Relaxed structures from a DFT study of the reaction H(g) + H* → H2(g) (abstraction by a radical) at a surface N adatom on H-covered InN(0001)-2×2 with N adatoms

They can include metastable forms and reference structures, such as a clean host or a free molecule. Learned potentials proposed many of the starting structures, and made any amorphous part.

A slab (B3F9H15In48N51), relaxed in r2SCAN+rVV10 with the first 45 atoms held:
126
Lattice="12.2549 0 0 -6.1275 10.6131 0 0 0 30" pbc="T T F"
F 3.507 1.156 6
F 9.5 2.459 6
F -0.753 3.46 6
F -2.62 4.693 6
F 3.373 5.997 6
F 5.375 6.998 6
F 3.507 8.231 6
F -2.754 9.535 6
F -0.753 10.536 6
B 4.085 0 6.457
B -2.042 3.538 6.457
B 4.085 7.075 6.457
H 10.213 0 6.987
H 1.021 1.769 6.987
H 7.149 1.769 6.987
H 4.085 3.538 6.987
H 1.021 5.307 6.987
H 7.149 5.307 6.987
H -2.043 7.075 6.987
H -5.106 8.844 6.987
H 1.021 8.844 6.987
N 4.085 0 7.997
N 10.213 0 7.997
N 1.021 1.769 7.997
N 7.149 1.769 7.997
N -2.042 3.538 7.997
N 4.085 3.538 7.997
N 1.021 5.307 7.997
N 7.149 5.307 7.997
N -2.043 7.075 7.997
N 4.085 7.075 7.997
N -5.106 8.844 7.997
N 1.021 8.844 7.997
In 2.042 0 8.685
In 8.17 0 8.685
In -1.021 1.769 8.685
In 5.106 1.769 8.685
In 2.042 3.538 8.685
In 8.17 3.538 8.685
In -1.021 5.307 8.685
In 5.106 5.307 8.685
In -4.085 7.075 8.685
In 2.042 7.075 8.685
In -1.021 8.844 8.685
In 5.106 8.844 8.685
N 8.177 0.013 10.836
N 5.11 1.776 10.834
N 11.222 1.76 10.847
N 8.168 3.523 10.847
N 2.05 3.551 10.836
N -1.017 5.314 10.834
N 5.094 5.298 10.847
N -4.078 7.088 10.836
N 2.041 7.06 10.847
N -1.033 8.835 10.847
N 5.11 8.852 10.834
N -4.087 10.598 10.847
In 4.093 0.013 11.547
In 1.021 1.768 11.506
In -2.035 3.551 11.547
In 7.148 5.305 11.505
In 4.093 7.089 11.547
In 1.021 8.843 11.505
In 7.131 1.769 11.573
In 4.093 3.523 11.573
In 1.003 5.306 11.574
In -2.034 7.06 11.573
In 7.131 8.844 11.573
In 4.094 10.598 11.574
N 1.023 1.772 13.63
N 7.15 5.309 13.63
N 1.023 8.847 13.63
N 4.105 0.035 13.718
N 7.112 1.768 13.735
N 4.103 3.506 13.735
N -2.022 3.573 13.718
N 0.984 5.306 13.736
N -2.025 7.043 13.735
N 4.105 7.11 13.718
N 7.112 8.844 13.736
N 4.103 10.581 13.736
In 2.035 0.02 14.354
In -1 1.773 14.354
In 2.032 3.519 14.363
In 8.163 3.558 14.354
In 5.127 5.311 14.354
In 2.035 7.096 14.354
In 8.159 7.057 14.363
In -1 8.848 14.354
In 2.032 10.594 14.363
In 5.105 1.767 14.567
In -1.022 5.305 14.569
In 5.105 8.843 14.568
N 2.017 0.05 16.47
N -0.965 1.772 16.47
N 2.015 3.49 16.479
N 8.144 3.588 16.47
N 5.162 5.31 16.47
N 8.142 7.028 16.479
N 2.017 7.125 16.47
N -0.965 8.847 16.47
N 2.015 10.565 16.478
N 5.107 1.771 16.901
N -1.02 5.309 16.901
N 5.107 8.847 16.901
In 10.131 0.146 17.299
In 1.021 1.768 17.3
In 7.315 1.772 17.299
In 10.131 3.397 17.3
In 4.004 3.684 17.299
In 1.188 5.31 17.299
In 7.148 5.306 17.3
In 4.004 6.935 17.3
In -2.123 7.221 17.299
In -4.939 8.848 17.299
In 1.021 8.844 17.3
In -2.123 10.473 17.301
N 9.194 1.773 18.549
N 3.066 5.312 18.549
N -3.061 8.849 18.549
H 1.017 1.761 19.059
H 7.144 5.299 19.059
H 1.017 8.836 19.058
H 9.195 1.774 19.569
H 3.066 5.313 19.568
H -3.06 8.85 19.568

A slab (B3F9H16In48N51, net moment 1 μB), relaxed in r2SCAN+rVV10 with the first 45 atoms held:
127
Lattice="12.2549 0 0 -6.1275 10.6131 0 0 0 30" pbc="T T F"
F 3.507 1.156 6
F 9.5 2.459 6
F -0.753 3.46 6
F -2.62 4.693 6
F 3.373 5.997 6
F 5.375 6.998 6
F 3.507 8.231 6
F -2.754 9.535 6
F -0.753 10.536 6
B 4.085 0 6.457
B -2.042 3.538 6.457
B 4.085 7.075 6.457
H 10.213 0 6.987
H 1.021 1.769 6.987
H 7.149 1.769 6.987
H 4.085 3.538 6.987
H 1.021 5.307 6.987
H 7.149 5.307 6.987
H -2.043 7.075 6.987
H -5.106 8.844 6.987
H 1.021 8.844 6.987
N 4.085 0 7.997
N 10.213 0 7.997
N 1.021 1.769 7.997
N 7.149 1.769 7.997
N -2.042 3.538 7.997
N 4.085 3.538 7.997
N 1.021 5.307 7.997
N 7.149 5.307 7.997
N -2.043 7.075 7.997
N 4.085 7.075 7.997
N -5.106 8.844 7.997
N 1.021 8.844 7.997
In 2.042 0 8.685
In 8.17 0 8.685
In -1.021 1.769 8.685
In 5.106 1.769 8.685
In 2.042 3.538 8.685
In 8.17 3.538 8.685
In -1.021 5.307 8.685
In 5.106 5.307 8.685
In -4.085 7.075 8.685
In 2.042 7.075 8.685
In -1.021 8.844 8.685
In 5.106 8.844 8.685
N 8.177 0.013 10.836
N 5.11 1.777 10.834
N 11.222 1.76 10.847
N 8.168 3.523 10.847
N 2.05 3.551 10.836
N -1.017 5.314 10.834
N 5.094 5.298 10.847
N -4.078 7.088 10.836
N 2.041 7.06 10.847
N -1.033 8.835 10.847
N 5.11 8.852 10.834
N -4.087 10.598 10.847
In 4.093 0.014 11.547
In 1.021 1.768 11.506
In -2.035 3.551 11.547
In 7.148 5.305 11.506
In 4.093 7.089 11.547
In 1.021 8.843 11.506
In 7.131 1.769 11.573
In 4.094 3.523 11.574
In 1.004 5.306 11.574
In -2.034 7.06 11.573
In 7.131 8.844 11.573
In 4.094 10.598 11.573
N 1.023 1.772 13.63
N 7.15 5.309 13.63
N 1.023 8.847 13.63
N 4.105 0.035 13.718
N 7.112 1.768 13.735
N 4.103 3.506 13.736
N -2.022 3.573 13.718
N 0.985 5.306 13.736
N -2.025 7.044 13.735
N 4.105 7.111 13.719
N 7.112 8.844 13.735
N 4.103 10.582 13.735
In 2.036 0.02 14.354
In -1 1.773 14.354
In 2.032 3.519 14.365
In 8.163 3.558 14.354
In 5.127 5.311 14.354
In 2.035 7.096 14.354
In 8.159 7.057 14.364
In -1 8.848 14.354
In 2.032 10.595 14.364
In 5.106 1.767 14.568
In -1.023 5.305 14.568
In 5.106 8.844 14.568
N 2.018 0.05 16.47
N -0.965 1.772 16.47
N 2.015 3.49 16.48
N 8.144 3.588 16.471
N 5.162 5.31 16.471
N 8.142 7.028 16.479
N 2.017 7.126 16.471
N -0.965 8.847 16.47
N 2.015 10.565 16.479
N 5.108 1.77 16.901
N -1.021 5.309 16.9
N 5.108 8.848 16.9
In 10.132 0.147 17.3
In 1.02 1.767 17.302
In 7.316 1.772 17.3
In 10.131 3.398 17.301
In 4.006 3.682 17.298
In 1.186 5.31 17.298
In 7.149 5.306 17.302
In 4.006 6.939 17.299
In -2.123 7.222 17.3
In -4.938 8.848 17.3
In 1.021 8.844 17.302
In -2.123 10.473 17.301
N 9.194 1.773 18.55
N 3.067 5.312 18.543
N -3.061 8.849 18.55
H 1.015 1.756 19.06
H 7.142 5.3 19.06
H 1.018 8.839 19.06
H 9.194 1.773 19.569
H 3.066 5.313 19.577
H -3.061 8.85 19.569
H 3.056 5.31 21.15

A slab (B3F9H14In48N51, net moment 1 μB), relaxed in r2SCAN+rVV10 with the first 45 atoms held:
125
Lattice="12.2549 0 0 -6.1275 10.6131 0 0 0 30" pbc="T T F"
F 3.507 1.156 6
F 9.5 2.459 6
F -0.753 3.46 6
F -2.62 4.693 6
F 3.373 5.997 6
F 5.375 6.998 6
F 3.507 8.231 6
F -2.754 9.535 6
F -0.753 10.536 6
B 4.085 0 6.457
B -2.042 3.538 6.457
B 4.085 7.075 6.457
H 10.213 0 6.987
H 1.021 1.769 6.987
H 7.149 1.769 6.987
H 4.085 3.538 6.987
H 1.021 5.307 6.987
H 7.149 5.307 6.987
H -2.043 7.075 6.987
H -5.106 8.844 6.987
H 1.021 8.844 6.987
N 4.085 0 7.997
N 10.213 0 7.997
N 1.021 1.769 7.997
N 7.149 1.769 7.997
N -2.042 3.538 7.997
N 4.085 3.538 7.997
N 1.021 5.307 7.997
N 7.149 5.307 7.997
N -2.043 7.075 7.997
N 4.085 7.075 7.997
N -5.106 8.844 7.997
N 1.021 8.844 7.997
In 2.042 0 8.685
In 8.17 0 8.685
In -1.021 1.769 8.685
In 5.106 1.769 8.685
In 2.042 3.538 8.685
In 8.17 3.538 8.685
In -1.021 5.307 8.685
In 5.106 5.307 8.685
In -4.085 7.075 8.685
In 2.042 7.075 8.685
In -1.021 8.844 8.685
In 5.106 8.844 8.685
N 8.177 0.012 10.836
N 5.11 1.777 10.835
N 11.223 1.76 10.847
N 8.168 3.523 10.847
N 2.05 3.551 10.836
N -1.017 5.314 10.835
N 5.094 5.298 10.847
N -4.078 7.088 10.836
N 2.041 7.06 10.847
N -1.032 8.835 10.847
N 5.11 8.852 10.835
N -4.087 10.599 10.847
In 4.093 0.013 11.546
In 1.021 1.769 11.506
In -2.035 3.551 11.546
In 7.147 5.305 11.507
In 4.093 7.089 11.547
In 1.021 8.842 11.506
In 7.131 1.768 11.573
In 4.093 3.523 11.574
In 1.004 5.306 11.574
In -2.034 7.06 11.573
In 7.131 8.844 11.573
In 4.094 10.598 11.573
N 1.024 1.774 13.632
N 7.148 5.309 13.632
N 1.024 8.845 13.631
N 4.106 0.034 13.716
N 7.113 1.767 13.734
N 4.103 3.506 13.737
N -2.024 3.573 13.717
N 0.985 5.306 13.736
N -2.026 7.044 13.734
N 4.105 7.11 13.719
N 7.113 8.845 13.734
N 4.103 10.583 13.734
In 2.036 0.021 14.354
In -1 1.774 14.354
In 2.033 3.521 14.366
In 8.162 3.557 14.354
In 5.125 5.311 14.357
In 2.036 7.094 14.356
In 8.158 7.057 14.364
In -1 8.847 14.354
In 2.032 10.594 14.364
In 5.106 1.765 14.564
In -1.024 5.305 14.566
In 5.106 8.845 14.565
N 2.019 0.052 16.47
N -0.964 1.774 16.47
N 2.014 3.488 16.483
N 8.142 3.587 16.47
N 5.165 5.31 16.476
N 8.14 7.028 16.478
N 2.016 7.127 16.475
N -0.965 8.845 16.469
N 2.016 10.563 16.478
N 5.111 1.765 16.895
N -1.027 5.309 16.895
N 5.111 8.853 16.895
In 10.132 0.149 17.3
In 1.019 1.765 17.308
In 7.317 1.77 17.299
In 10.129 3.397 17.301
In 4.015 3.666 17.304
In 1.167 5.31 17.304
In 7.152 5.306 17.309
In 4.014 6.954 17.305
In -2.125 7.222 17.3
In -4.938 8.849 17.299
In 1.019 8.846 17.308
In -2.122 10.47 17.301
N 9.194 1.773 18.548
N 3.066 5.311 18.5
N -3.061 8.849 18.548
H 1.005 1.739 19.063
H 7.17 5.298 19.064
H 1.005 8.857 19.063
H 9.195 1.774 19.567
H -3.06 8.85 19.567
